Relaxed structures from a DFT study of interstitial H near the interface of h-BN on monolayer MoS2

They can include metastable forms and reference structures, such as a clean host or a free molecule. Learned potentials proposed many of the starting structures, and made any amorphous part.

A periodic cell (B126HMo26N126S52, net moment 1 μB), relaxed in HSE06+D3(BJ):
331
Lattice="11.4384 0 0 0 19.8119 0 0 0 16.3476" pbc="T T T"
S 9.877 0.588 1.541
S 3.73 2.115 1.536
S 0.647 2.874 1.532
S 9.004 3.633 1.539
S 5.929 4.393 1.541
S 2.85 5.155 1.536
S 11.204 5.915 1.537
S 8.123 6.678 1.539
S 5.047 7.438 1.538
S 1.969 8.198 1.536
S 10.324 8.963 1.538
S 7.244 9.725 1.538
S 4.168 10.482 1.534
S 1.087 11.244 1.534
S 9.446 12.012 1.54
S 6.37 12.766 1.536
S 3.281 13.517 1.523
S 0.203 14.291 1.532
S 5.477 15.777 1.495
S 2.399 16.579 1.518
S 10.756 17.343 1.538
S 4.577 18.899 1.495
S 1.513 19.644 1.521
S 6.817 1.346 1.552
S 8.572 15.063 1.55
S 7.691 18.11 1.575
Mo 3.722 15.298 3.046
Mo 5.864 17.579 2.981
Mo 2.835 18.37 3.045
Mo 8.141 0.09 3.101
Mo 5.048 0.843 3.071
Mo 1.965 1.602 3.063
Mo 10.331 2.369 3.07
Mo 7.248 3.126 3.078
Mo 4.166 3.888 3.071
Mo 1.089 4.647 3.069
Mo 9.445 5.409 3.072
Mo 6.366 6.171 3.072
Mo 3.288 6.931 3.071
Mo 0.208 7.692 3.07
Mo 8.564 8.456 3.072
Mo 5.486 9.216 3.071
Mo 2.409 9.977 3.069
Mo 10.766 10.74 3.071
Mo 7.685 11.5 3.071
Mo 4.605 12.26 3.065
Mo 1.527 13.021 3.064
Mo 9.888 13.787 3.074
Mo 6.809 14.544 3.07
Mo 0.652 16.071 3.059
Mo 9.024 16.833 3.098
Mo 11.208 19.129 3.064
S 9.912 0.603 4.606
S 6.797 1.357 4.614
S 3.723 2.108 4.6
S 0.653 2.872 4.601
S 9.01 3.635 4.608
S 5.924 4.397 4.607
S 2.847 5.154 4.604
S 11.207 5.914 4.604
S 8.124 6.678 4.606
S 5.045 7.44 4.605
S 1.969 8.2 4.603
S 10.326 8.963 4.604
S 7.243 9.725 4.605
S 4.167 10.487 4.602
S 1.091 11.249 4.601
S 9.447 12.008 4.605
S 6.362 12.769 4.602
S 3.286 13.534 4.593
S 0.215 14.296 4.6
S 8.564 15.043 4.611
S 5.479 15.828 4.573
S 2.415 16.582 4.579
S 10.799 17.342 4.6
S 4.605 18.856 4.572
S 1.529 19.633 4.594
S 7.816 18.144 4.742
H 8.771 18.405 5.695
N 8.79 0.363 7.936
B 2.528 0.834 7.928
B 0.077 1.307 7.892
N 3.889 1.305 7.945
N 1.438 1.778 7.893
B 9.063 1.78 7.905
B 6.611 2.25 7.925
N 10.425 2.25 7.881
B 4.161 2.721 7.91
N 7.973 2.721 7.903
B 1.71 3.194 7.89
N 5.522 3.192 7.902
N 3.072 3.665 7.889
B 10.698 3.667 7.894
N 0.621 4.138 7.897
B 8.247 4.138 7.898
B 5.795 4.608 7.883
N 9.609 4.61 7.91
B 3.344 5.081 7.889
N 7.158 5.08 7.892
B 0.893 5.554 7.928
N 4.706 5.552 7.877
N 2.254 6.025 7.917
B 9.881 6.025 7.946
B 7.431 6.496 7.911
B 4.978 6.968 7.885
B 2.526 7.44 7.928
N 6.341 7.439 7.896
N 3.888 7.911 7.899
B 6.613 8.854 7.903
B 4.161 9.326 7.891
N 7.975 9.325 7.938
B 1.709 9.797 7.944
N 5.523 9.797 7.879
N 3.07 10.269 7.903
B 8.247 10.74 7.924
B 5.795 11.212 7.874
N 9.608 11.211 7.942
B 3.344 11.684 7.882
N 7.158 11.684 7.887
B 0.893 12.155 7.911
N 4.706 12.156 7.864
N 2.254 12.627 7.887
B 9.88 12.626 7.91
B 7.429 13.099 7.892
N 11.242 13.098 7.899
B 4.978 13.572 7.886
N 8.791 13.571 7.897
B 2.528 14.043 7.889
N 6.34 14.044 7.899
B 0.077 14.513 7.886
N 3.889 14.515 7.902
N 1.438 14.986 7.89
B 9.063 14.985 7.908
B 6.611 15.458 7.941
N 10.425 15.458 7.893
B 4.161 15.93 7.943
N 7.973 15.93 7.948
B 1.712 16.401 7.913
B 10.7 16.872 7.909
N 0.621 17.345 7.91
N 9.607 17.817 7.937
B 0.895 18.759 7.919
N 2.256 19.23 7.943
B 9.882 19.235 7.935
N 11.242 19.703 7.908
B 4.977 0.362 7.977
N 6.339 0.834 7.973
N 11.243 6.497 7.966
N 8.792 6.967 7.953
B 0.076 7.911 7.982
N 1.437 8.383 7.967
B 9.064 8.382 7.966
N 10.425 8.854 7.994
B 10.697 10.268 7.968
N 0.62 10.74 7.953
N 5.523 16.402 7.974
N 3.073 16.873 7.95
B 8.244 17.343 7.979
B 5.793 17.816 7.997
B 3.345 18.287 7.968
N 7.157 18.288 8
N 4.706 18.759 8
B 7.427 19.705 7.98
N 4.157 2.724 11.249
N 1.706 3.195 11.249
B 3.067 3.667 11.249
B 0.616 4.139 11.249
N 5.791 4.61 11.249
B 9.603 4.61 11.25
N 3.34 5.082 11.247
B 7.152 5.082 11.249
N 0.889 5.553 11.247
B 4.701 5.554 11.247
B 2.25 6.025 11.246
N 9.876 6.025 11.247
N 7.424 6.497 11.247
B 11.238 6.497 11.247
N 4.973 6.969 11.245
B 8.786 6.969 11.246
N 2.523 7.44 11.245
B 6.335 7.44 11.246
N 0.071 7.912 11.245
B 3.884 7.912 11.245
B 1.433 8.384 11.245
N 9.059 8.384 11.245
N 6.607 8.855 11.245
B 10.42 8.855 11.245
N 4.157 9.327 11.244
B 7.969 9.327 11.245
N 1.706 9.799 11.244
B 5.518 9.799 11.245
B 3.067 10.271 11.244
N 10.693 10.271 11.245
B 0.616 10.742 11.245
N 8.242 10.742 11.245
N 5.79 11.214 11.245
B 9.603 11.214 11.246
N 3.34 11.686 11.244
B 7.152 11.686 11.246
N 0.888 12.158 11.245
B 4.701 12.158 11.245
B 2.25 12.629 11.245
N 9.876 12.629 11.247
N 7.425 13.101 11.248
B 11.238 13.101 11.247
N 4.974 13.573 11.246
B 8.787 13.572 11.25
N 2.523 14.045 11.246
B 6.335 14.044 11.249
N 0.071 14.516 11.249
B 3.884 14.516 11.247
B 1.433 14.988 11.248
N 4.157 15.931 11.248
N 1.705 16.403 11.249
B 3.067 16.875 11.249
N 3.339 18.29 11.25
N 4.974 0.365 11.252
B 8.786 0.365 11.257
N 2.522 0.837 11.25
B 6.335 0.837 11.254
N 0.071 1.308 11.253
B 3.884 1.308 11.251
B 1.433 1.78 11.251
N 9.059 1.78 11.255
N 6.608 2.252 11.253
B 10.421 2.252 11.254
B 7.969 2.724 11.253
B 5.518 3.195 11.251
N 10.693 3.667 11.251
N 8.242 4.138 11.251
N 9.059 14.988 11.252
N 6.608 15.459 11.251
B 10.421 15.459 11.252
B 7.969 15.931 11.254
B 5.518 16.403 11.251
N 10.693 16.875 11.254
B 0.616 17.346 11.252
N 8.242 17.346 11.255
N 5.791 17.818 11.253
B 9.604 17.818 11.257
B 7.152 18.29 11.256
N 0.888 18.762 11.252
B 4.701 18.762 11.252
B 2.25 19.233 11.251
N 9.876 19.233 11.256
N 7.425 19.705 11.256
B 11.238 19.705 11.255
B 4.971 0.364 14.523
N 6.332 0.837 14.543
N 3.881 1.308 14.549
B 9.874 6.027 14.548
N 11.235 6.499 14.525
N 8.785 6.97 14.539
B 0.069 7.913 14.508
N 1.43 8.385 14.522
B 9.057 8.384 14.523
N 10.418 8.856 14.495
B 1.702 9.8 14.543
B 10.69 10.271 14.521
N 0.612 10.742 14.534
N 9.601 11.214 14.548
B 4.155 15.933 14.542
N 5.516 16.404 14.521
N 3.066 16.875 14.533
B 5.788 17.819 14.508
B 3.338 18.29 14.519
N 7.149 18.291 14.532
N 4.699 18.762 14.491
N 2.248 19.233 14.549
N 8.782 0.365 14.591
B 2.52 0.836 14.566
B 0.069 1.309 14.617
N 1.431 1.78 14.605
B 9.055 1.78 14.61
B 6.604 2.251 14.583
N 10.418 2.252 14.627
B 4.154 2.723 14.586
N 7.966 2.724 14.606
B 1.703 3.196 14.605
N 5.515 3.195 14.597
N 3.064 3.667 14.604
B 10.69 3.668 14.606
N 0.614 4.14 14.598
B 8.239 4.139 14.602
B 5.788 4.61 14.613
N 9.601 4.612 14.588
B 3.336 5.083 14.603
N 7.15 5.083 14.604
B 0.885 5.556 14.565
N 4.698 5.555 14.616
N 2.247 6.027 14.574
B 7.423 6.498 14.581
B 4.971 6.97 14.606
B 2.519 7.442 14.562
N 6.334 7.441 14.594
N 3.881 7.913 14.591
B 6.606 8.856 14.586
B 4.153 9.328 14.596
N 7.968 9.327 14.551
N 5.516 9.799 14.608
N 3.063 10.271 14.583
B 8.239 10.742 14.566
B 5.788 11.215 14.613
B 3.336 11.686 14.601
N 7.15 11.686 14.603
B 0.885 12.157 14.574
N 4.698 12.158 14.62
N 2.247 12.63 14.595
B 9.873 12.629 14.584
B 7.422 13.102 14.604
N 11.234 13.101 14.591
B 4.971 13.574 14.6
N 8.784 13.573 14.605
B 2.52 14.045 14.594
N 6.333 14.046 14.595
B 0.069 14.516 14.609
N 3.882 14.518 14.58
N 1.431 14.989 14.598
B 9.055 14.989 14.605
B 6.605 15.461 14.564
N 10.418 15.46 14.616
N 7.966 15.933 14.578
B 1.704 16.404 14.578
B 10.69 16.876 14.608
N 0.615 17.347 14.594
B 8.238 17.348 14.569
N 9.6 17.819 14.595
B 0.887 18.762 14.586
B 9.873 19.234 14.602
B 7.421 19.705 14.553
N 11.235 19.705 14.612

A periodic cell (B126HMo26N126S52, charge -1), relaxed in HSE06+D3(BJ):
331
Lattice="11.4384 0 0 0 19.8119 0 0 0 16.3476" pbc="T T T"
S 4.051 3.353 1.543
S 1.015 4.137 1.476
S 9.273 4.922 1.473
S 6.231 5.646 1.526
S 3.17 6.414 1.518
S 0.076 7.178 1.51
S 8.421 7.943 1.514
S 5.348 8.695 1.525
S 2.27 9.457 1.524
S 10.623 10.219 1.525
S 7.544 10.98 1.53
S 4.463 11.743 1.533
S 1.381 12.503 1.533
S 9.742 13.264 1.536
S 6.664 14.028 1.539
S 3.581 14.792 1.542
S 0.502 15.548 1.541
S 8.862 16.31 1.544
S 5.783 17.076 1.548
S 4.904 0.315 1.56
S 1.817 1.067 1.57
S 10.183 1.803 1.565
S 7.125 2.583 1.567
S 2.705 17.842 1.553
S 11.063 18.605 1.567
S 7.989 19.368 1.569
Mo 10.649 3.666 2.913
Mo 1.405 5.905 3.035
Mo 9.746 6.67 3.032
Mo 0.048 0.551 3.135
Mo 8.445 1.307 3.136
Mo 5.358 2.091 3.09
Mo 2.279 2.867 3.065
Mo 7.559 4.39 3.059
Mo 4.478 5.145 3.063
Mo 6.67 7.427 3.056
Mo 3.592 8.186 3.058
Mo 0.509 8.949 3.05
Mo 8.865 9.708 3.058
Mo 5.785 10.47 3.063
Mo 2.704 11.231 3.063
Mo 11.062 11.991 3.064
Mo 7.983 12.753 3.068
Mo 4.902 13.516 3.07
Mo 1.821 14.274 3.071
Mo 10.181 15.034 3.074
Mo 7.103 15.798 3.077
Mo 4.023 16.562 3.08
Mo 0.947 17.313 3.08
Mo 9.301 18.071 3.089
Mo 6.218 18.844 3.085
Mo 3.145 19.613 3.093
S 9.356 4.857 4.55
S 4.908 0.311 4.622
S 1.843 1.095 4.62
S 7.112 2.627 4.62
S 4.03 3.375 4.603
S 0.906 4.119 4.553
S 6.24 5.653 4.592
S 3.146 6.407 4.59
S 0.07 7.162 4.567
S 8.435 7.922 4.585
S 5.349 8.688 4.593
S 2.262 9.448 4.59
S 10.625 10.207 4.59
S 7.547 10.97 4.596
S 4.462 11.734 4.598
S 1.38 12.494 4.599
S 9.743 13.254 4.602
S 6.663 14.019 4.604
S 3.58 14.782 4.606
S 0.502 15.534 4.61
S 8.861 16.294 4.616
S 5.781 17.064 4.614
S 2.705 17.828 4.617
S 11.066 18.556 4.625
S 7.969 19.327 4.627
S 10.143 1.64 4.849
H 9.873 0.549 5.672
N 6.237 0.435 7.933
N 3.784 0.907 7.924
B 6.509 1.85 7.937
B 4.056 2.322 7.912
N 5.419 2.793 7.904
N 2.966 3.265 7.925
B 5.692 4.208 7.884
B 3.24 4.679 7.889
N 7.054 4.679 7.899
B 0.789 5.151 7.918
N 4.602 5.151 7.867
N 2.15 5.623 7.89
B 9.777 5.622 7.91
B 7.326 6.095 7.879
N 11.138 6.094 7.898
B 4.875 6.567 7.871
N 8.688 6.566 7.882
B 2.424 7.038 7.875
N 6.237 7.039 7.877
N 3.786 7.511 7.884
B 11.411 7.509 7.865
N 1.335 7.982 7.871
B 8.959 7.982 7.87
B 6.509 8.454 7.903
N 10.322 8.454 7.859
B 4.059 8.926 7.919
N 7.87 8.927 7.897
B 1.608 9.397 7.889
N 5.42 9.398 7.944
N 2.97 9.869 7.933
B 10.594 9.869 7.868
N 0.518 10.341 7.883
B 8.142 10.341 7.913
N 9.504 10.813 7.89
B 0.791 11.755 7.9
N 2.152 12.227 7.941
B 9.776 12.228 7.894
N 11.139 12.699 7.887
N 8.686 13.171 7.919
B 2.424 13.642 7.937
B 11.411 14.114 7.889
N 1.335 14.585 7.906
B 8.959 14.586 7.906
B 6.508 15.057 7.94
N 10.321 15.058 7.888
B 4.057 15.528 7.933
N 7.869 15.529 7.921
B 1.606 16.001 7.908
N 5.418 16 7.93
N 2.968 16.472 7.915
B 10.594 16.474 7.911
N 0.517 16.946 7.918
B 8.142 16.945 7.924
B 5.691 17.416 7.91
N 9.505 17.418 7.941
B 3.24 17.889 7.911
N 7.053 17.888 7.926
N 4.602 18.36 7.903
N 2.15 18.833 7.942
B 4.874 19.776 7.909
B 2.422 0.437 7.954
B 11.412 0.908 8.041
N 1.333 1.379 8.008
B 8.959 1.38 8.037
N 7.871 2.321 7.989
B 1.605 2.794 7.972
B 10.594 3.266 8.009
N 0.516 3.737 7.984
B 8.144 3.736 7.951
N 9.505 4.208 7.971
B 5.692 10.813 7.971
B 3.242 11.284 7.958
N 7.053 11.285 7.963
N 4.603 11.755 7.994
B 7.325 12.699 7.954
B 4.874 13.17 7.982
N 6.235 13.642 7.976
N 3.785 14.113 7.964
B 0.789 18.361 7.956
B 9.777 18.832 7.996
B 7.326 19.304 7.954
N 11.139 19.304 8.017
N 8.687 19.775 8.019
N 10.321 1.85 8.067
N 5.699 4.218 11.249
N 3.248 4.69 11.245
B 7.06 4.69 11.248
N 0.797 5.162 11.243
B 4.609 5.161 11.243
B 2.158 5.633 11.241
N 9.784 5.633 11.242
N 7.333 6.105 11.239
B 11.146 6.105 11.239
N 4.882 6.577 11.237
B 8.695 6.576 11.238
N 2.431 7.049 11.235
B 6.243 7.048 11.236
B 3.792 7.52 11.235
N 11.418 7.52 11.234
B 1.341 7.992 11.234
N 8.967 7.992 11.234
N 6.516 8.463 11.234
B 10.329 8.463 11.234
N 4.064 8.935 11.234
B 7.878 8.935 11.234
N 1.613 9.407 11.234
B 5.426 9.407 11.235
B 2.975 9.878 11.236
N 10.601 9.879 11.235
B 0.524 10.35 11.237
N 8.15 10.35 11.236
N 5.699 10.822 11.238
B 9.511 10.822 11.238
N 3.247 11.294 11.24
B 7.061 11.294 11.24
N 0.796 11.766 11.242
B 4.609 11.765 11.242
B 2.158 12.237 11.244
N 9.784 12.237 11.244
N 7.333 12.709 11.246
B 11.146 12.709 11.247
N 4.882 13.181 11.248
B 8.695 13.181 11.249
N 2.431 0.444 11.27
B 6.243 0.445 11.272
B 3.792 0.916 11.267
N 11.418 0.916 11.274
B 1.341 1.388 11.268
N 8.966 1.388 11.273
N 6.515 1.86 11.266
B 10.328 1.86 11.269
N 4.065 2.331 11.26
B 7.877 2.331 11.265
N 1.614 2.803 11.259
B 5.426 2.803 11.258
B 2.975 3.275 11.254
N 10.601 3.275 11.259
B 0.524 3.747 11.254
N 8.149 3.747 11.255
B 9.511 4.218 11.252
N 2.43 13.653 11.251
B 6.243 13.653 11.25
B 3.792 14.124 11.253
N 11.418 14.124 11.255
B 1.341 14.596 11.257
N 8.967 14.596 11.258
N 6.516 15.068 11.258
B 10.329 15.068 11.261
N 4.065 15.539 11.26
B 7.877 15.54 11.263
N 1.614 16.011 11.265
B 5.426 16.011 11.263
B 2.975 16.483 11.265
N 10.601 16.483 11.27
B 0.524 16.954 11.271
N 8.15 16.954 11.271
N 5.699 17.426 11.269
B 9.511 17.426 11.275
N 3.248 17.898 11.27
B 7.06 17.898 11.273
N 0.797 18.369 11.276
B 4.609 18.37 11.271
B 2.158 18.841 11.273
N 9.784 18.841 11.279
N 7.332 19.313 11.276
B 11.146 19.313 11.278
N 4.882 19.785 11.271
B 8.694 19.785 11.277
B 11.423 0.926 14.531
N 1.346 1.397 14.537
B 8.974 1.397 14.543
N 10.334 1.868 14.503
B 1.618 2.812 14.541
B 10.606 3.283 14.509
N 0.529 3.755 14.511
N 9.517 4.225 14.522
B 4.071 8.944 14.547
N 5.432 9.417 14.523
N 2.982 9.887 14.535
B 5.704 10.831 14.503
B 3.254 11.302 14.519
N 7.065 11.303 14.512
N 4.615 11.774 14.486
N 2.164 12.245 14.544
B 7.337 12.717 14.534
B 4.886 13.189 14.512
N 6.247 13.661 14.522
N 3.797 14.131 14.539
B 2.435 0.455 14.588
N 6.25 0.453 14.618
N 3.797 0.926 14.609
B 6.523 1.869 14.601
B 4.069 2.341 14.605
N 7.884 2.339 14.556
N 5.432 2.811 14.611
N 2.979 3.284 14.576
B 8.156 3.754 14.557
B 5.705 4.226 14.61
B 3.252 4.698 14.593
N 7.066 4.698 14.589
B 0.801 5.169 14.553
N 4.614 5.17 14.613
N 2.163 5.642 14.577
B 9.789 5.64 14.559
B 7.338 6.113 14.591
N 11.15 6.112 14.563
B 4.887 6.585 14.599
N 8.7 6.585 14.578
B 2.436 7.056 14.587
N 6.249 7.058 14.59
N 3.798 7.53 14.58
B 11.423 7.527 14.593
N 1.347 8 14.587
B 8.971 8 14.588
B 6.521 8.473 14.561
N 10.334 8.472 14.598
N 7.882 8.945 14.563
B 1.62 9.415 14.575
B 10.606 9.887 14.597
N 0.53 10.359 14.586
B 8.154 10.36 14.554
N 9.516 10.831 14.58
B 0.803 11.774 14.582
B 9.788 12.246 14.59
N 11.151 12.717 14.604
N 8.698 13.189 14.575
B 2.436 13.66 14.563
B 11.423 14.132 14.618
N 1.347 14.603 14.605
B 8.971 14.604 14.606
B 6.52 15.075 14.574
N 10.333 15.076 14.632
B 4.069 15.547 14.584
N 7.881 15.547 14.603
B 1.619 16.019 14.619
N 5.431 16.018 14.592
N 2.98 16.49 14.613
B 10.606 16.492 14.629
N 0.53 16.964 14.624
B 8.155 16.963 14.62
B 5.704 17.434 14.627
N 9.517 17.436 14.616
B 3.252 17.907 14.626
N 7.066 17.906 14.625
B 0.801 18.38 14.599
N 4.614 18.378 14.635
N 2.163 18.851 14.603
B 9.79 18.851 14.584
B 7.34 19.322 14.611
N 11.151 19.323 14.559
B 4.887 19.795 14.631
N 8.701 19.794 14.568

A periodic cell (B126HMo26N126S52, net moment 1 μB), relaxed in HSE06+D3(BJ):
331
Lattice="11.4384 0 0 0 19.8119 0 0 0 16.3476" pbc="T T T"
S 0.996 3.921 1.507
S 9.284 4.701 1.504
S 6.231 5.432 1.54
S 3.169 6.202 1.528
S 0.079 6.967 1.523
S 8.426 7.732 1.523
S 5.356 8.483 1.529
S 2.277 9.246 1.527
S 10.631 10.01 1.526
S 7.553 10.77 1.528
S 4.473 11.53 1.53
S 1.39 12.292 1.529
S 9.752 13.055 1.53
S 6.673 13.818 1.532
S 3.591 14.58 1.534
S 0.511 15.339 1.534
S 8.872 16.103 1.536
S 5.791 16.866 1.54
S 2.713 17.629 1.545
S 4.909 0.101 1.554
S 1.827 0.854 1.565
S 10.19 1.617 1.589
S 7.113 2.377 1.564
S 4.038 3.142 1.551
S 11.074 18.39 1.553
S 7.989 19.155 1.555
Mo 10.648 3.466 2.993
Mo 0.076 0.331 3.114
Mo 8.418 1.1 3.115
Mo 5.353 1.877 3.09
Mo 2.277 2.637 3.084
Mo 7.548 4.166 3.079
Mo 4.474 4.932 3.073
Mo 1.408 5.698 3.054
Mo 9.747 6.465 3.051
Mo 6.674 7.217 3.064
Mo 3.597 7.978 3.063
Mo 0.516 8.742 3.057
Mo 8.872 9.502 3.06
Mo 5.793 10.261 3.063
Mo 2.713 11.022 3.062
Mo 11.071 11.784 3.062
Mo 7.993 12.546 3.064
Mo 4.912 13.307 3.065
Mo 1.831 14.066 3.065
Mo 10.191 14.829 3.067
Mo 7.113 15.591 3.07
Mo 4.031 16.352 3.073
Mo 0.955 17.106 3.075
Mo 9.309 17.869 3.078
Mo 6.225 18.634 3.081
Mo 3.152 19.399 3.088
S 4.911 0.094 4.62
S 1.847 0.863 4.625
S 7.101 2.401 4.625
S 4.032 3.157 4.614
S 0.944 3.923 4.583
S 9.326 4.681 4.581
S 6.232 5.446 4.605
S 3.154 6.206 4.6
S 0.076 6.964 4.583
S 8.436 7.727 4.594
S 5.355 8.485 4.597
S 2.272 9.245 4.594
S 10.633 10.006 4.593
S 7.554 10.767 4.596
S 4.471 11.527 4.596
S 1.39 12.287 4.596
S 9.752 13.049 4.598
S 6.673 13.811 4.599
S 3.59 14.571 4.601
S 0.511 15.326 4.603
S 8.871 16.09 4.606
S 5.79 16.853 4.607
S 2.713 17.613 4.613
S 11.075 18.348 4.616
S 7.973 19.119 4.617
S 10.159 1.491 4.759
H 9.916 0.526 5.705
B 4.877 0.037 7.899
B 2.426 0.51 7.93
N 6.24 0.509 7.914
N 3.788 0.981 7.906
B 6.512 1.924 7.932
B 4.06 2.396 7.909
N 5.423 2.867 7.907
N 2.97 3.339 7.925
B 5.695 4.282 7.898
B 3.243 4.755 7.9
N 7.058 4.753 7.917
B 0.792 5.226 7.943
N 4.605 5.225 7.874
N 2.153 5.697 7.905
B 9.78 5.697 7.943
B 7.33 6.169 7.896
N 11.141 6.168 7.931
B 4.878 6.641 7.869
N 8.691 6.64 7.906
B 2.427 7.113 7.882
N 6.24 7.113 7.871
N 3.789 7.585 7.871
B 11.414 7.584 7.889
N 1.337 8.056 7.879
B 8.963 8.056 7.882
B 6.512 8.529 7.887
N 10.325 8.527 7.873
B 4.062 9.001 7.899
N 7.874 9.001 7.884
B 1.611 9.472 7.887
N 5.423 9.473 7.913
N 2.973 9.944 7.915
B 10.597 9.943 7.87
N 0.521 10.415 7.88
B 8.145 10.416 7.898
B 5.695 10.888 7.949
N 9.508 10.887 7.88
B 3.245 11.358 7.949
N 7.056 11.36 7.941
B 0.794 11.83 7.901
N 2.156 12.301 7.943
B 9.78 12.302 7.889
B 7.328 12.774 7.947
N 11.143 12.773 7.888
N 8.69 13.246 7.913
B 2.428 13.716 7.949
B 11.415 14.188 7.892
N 1.339 14.659 7.915
B 8.962 14.66 7.903
B 6.511 15.131 7.95
N 10.325 15.132 7.881
N 7.872 15.604 7.918
B 1.611 16.074 7.909
N 5.422 16.074 7.946
N 2.972 16.546 7.923
B 10.598 16.546 7.892
N 0.521 17.019 7.894
B 8.145 17.018 7.91
B 5.694 17.489 7.914
N 9.508 17.491 7.908
B 3.243 17.961 7.907
N 7.056 17.962 7.91
B 0.794 18.433 7.921
N 4.605 18.433 7.899
N 2.154 18.906 7.914
B 7.327 19.377 7.927
N 8.692 0.038 7.964
B 11.416 0.982 8.002
N 1.337 1.453 7.979
B 8.962 1.455 8.008
N 10.325 1.924 8.025
N 7.874 2.396 7.982
B 1.609 2.869 7.968
B 10.597 3.342 8.009
N 0.52 3.811 7.99
B 8.147 3.812 7.967
N 9.508 4.282 7.99
N 4.606 11.83 7.981
B 4.878 13.245 7.986
N 6.239 13.717 7.978
N 3.789 14.188 7.98
B 4.061 15.602 7.951
B 9.78 18.904 7.952
N 11.142 19.379 7.958
N 3.245 4.754 11.25
N 0.794 5.226 11.249
B 4.607 5.226 11.249
B 2.156 5.698 11.247
N 9.781 5.698 11.247
N 7.33 6.169 11.246
B 11.143 6.169 11.246
N 4.879 6.641 11.244
B 8.692 6.641 11.245
N 2.428 7.113 11.242
B 6.241 7.113 11.243
B 3.79 7.584 11.242
N 11.416 7.584 11.241
B 1.339 8.056 11.241
N 8.965 8.056 11.24
N 6.513 8.527 11.24
B 10.326 8.528 11.24
N 4.062 8.999 11.239
B 7.875 8.999 11.24
N 1.611 9.471 11.239
B 5.424 9.471 11.24
B 2.973 9.943 11.24
N 10.599 9.943 11.239
B 0.522 10.414 11.24
N 8.148 10.414 11.24
N 5.697 10.886 11.24
B 9.509 10.886 11.24
N 3.245 11.358 11.241
B 7.058 11.358 11.241
N 0.794 11.83 11.242
B 4.607 11.829 11.242
B 2.156 12.301 11.243
N 9.781 12.301 11.243
N 7.331 12.773 11.244
B 11.143 12.773 11.244
N 4.879 13.245 11.245
B 8.692 13.245 11.246
N 2.428 13.717 11.246
B 6.241 13.716 11.247
B 3.79 14.188 11.248
N 11.415 14.188 11.249
N 4.879 0.037 11.262
B 8.692 0.037 11.266
N 2.429 0.508 11.263
B 6.241 0.509 11.264
B 3.79 0.98 11.262
N 11.416 0.98 11.264
B 1.339 1.452 11.263
N 8.964 1.452 11.264
N 6.513 1.924 11.261
B 10.326 1.924 11.264
N 4.062 2.395 11.258
B 7.875 2.396 11.261
N 1.612 2.867 11.258
B 5.424 2.867 11.258
B 2.973 3.339 11.256
N 10.599 3.339 11.258
B 0.522 3.811 11.255
N 8.147 3.811 11.256
N 5.696 4.282 11.252
B 9.509 4.283 11.254
B 7.058 4.754 11.252
B 1.339 14.66 11.25
N 8.965 14.66 11.25
N 6.514 15.132 11.251
B 10.326 15.131 11.253
N 4.062 15.604 11.252
B 7.875 15.603 11.254
N 1.611 16.075 11.255
B 5.424 16.075 11.254
B 2.973 16.547 11.256
N 10.599 16.547 11.258
B 0.522 17.018 11.259
N 8.148 17.019 11.259
N 5.697 17.491 11.259
B 9.509 17.49 11.262
N 3.246 17.962 11.26
B 7.058 17.962 11.262
N 0.794 18.433 11.263
B 4.607 18.434 11.261
B 2.156 18.905 11.263
N 9.782 18.905 11.265
N 7.33 19.377 11.264
B 11.144 19.377 11.266
N 10.328 1.924 14.523
B 10.6 3.339 14.51
N 0.522 3.811 14.515
B 8.15 3.81 14.548
N 9.51 4.282 14.513
B 0.794 5.225 14.545
B 9.782 5.696 14.543
N 11.144 6.168 14.549
B 5.697 10.887 14.528
B 3.247 11.358 14.529
N 7.059 11.359 14.536
N 4.609 11.83 14.498
N 2.158 12.301 14.539
B 7.331 12.774 14.537
B 4.88 13.245 14.5
B 2.43 13.716 14.541
N 6.241 13.717 14.511
N 3.791 14.188 14.513
B 4.881 0.037 14.628
N 8.694 0.038 14.585
B 2.429 0.51 14.601
N 6.243 0.509 14.619
N 3.791 0.981 14.619
B 11.417 0.982 14.554
N 1.34 1.453 14.559
B 8.967 1.452 14.553
B 6.516 1.924 14.599
B 4.063 2.396 14.609
N 7.878 2.395 14.558
B 1.611 2.868 14.55
N 5.426 2.867 14.612
N 2.973 3.339 14.584
B 5.698 4.282 14.607
B 3.246 4.754 14.596
N 7.06 4.753 14.582
N 4.608 5.226 14.62
N 2.156 5.697 14.581
B 7.332 6.169 14.59
B 4.881 6.641 14.616
N 8.693 6.64 14.573
B 2.429 7.112 14.597
N 6.243 7.113 14.611
N 3.791 7.585 14.608
B 11.416 7.583 14.586
N 1.34 8.056 14.595
B 8.965 8.056 14.593
B 6.514 8.529 14.59
N 10.327 8.527 14.601
B 4.064 9 14.577
N 7.876 9 14.591
B 1.613 9.471 14.587
N 5.426 9.473 14.563
N 2.975 9.944 14.56
B 10.6 9.943 14.605
N 0.524 10.415 14.595
B 8.148 10.416 14.577
N 9.51 10.887 14.596
B 0.797 11.83 14.579
B 9.782 12.302 14.593
N 11.145 12.773 14.597
N 8.692 13.245 14.574
B 11.417 14.188 14.603
N 1.341 14.659 14.583
B 8.965 14.66 14.596
B 6.513 15.131 14.551
N 10.327 15.131 14.623
B 4.063 15.602 14.552
N 7.875 15.603 14.589
B 1.613 16.074 14.601
N 5.424 16.074 14.561
N 2.974 16.546 14.589
B 10.6 16.547 14.628
N 0.523 17.018 14.626
B 8.148 17.018 14.613
B 5.697 17.489 14.604
N 9.51 17.491 14.626
B 3.246 17.961 14.613
N 7.059 17.962 14.616
B 0.795 18.435 14.611
N 4.608 18.433 14.622
N 2.157 18.906 14.614
B 9.783 18.906 14.6
B 7.333 19.377 14.611
N 11.145 19.378 14.587
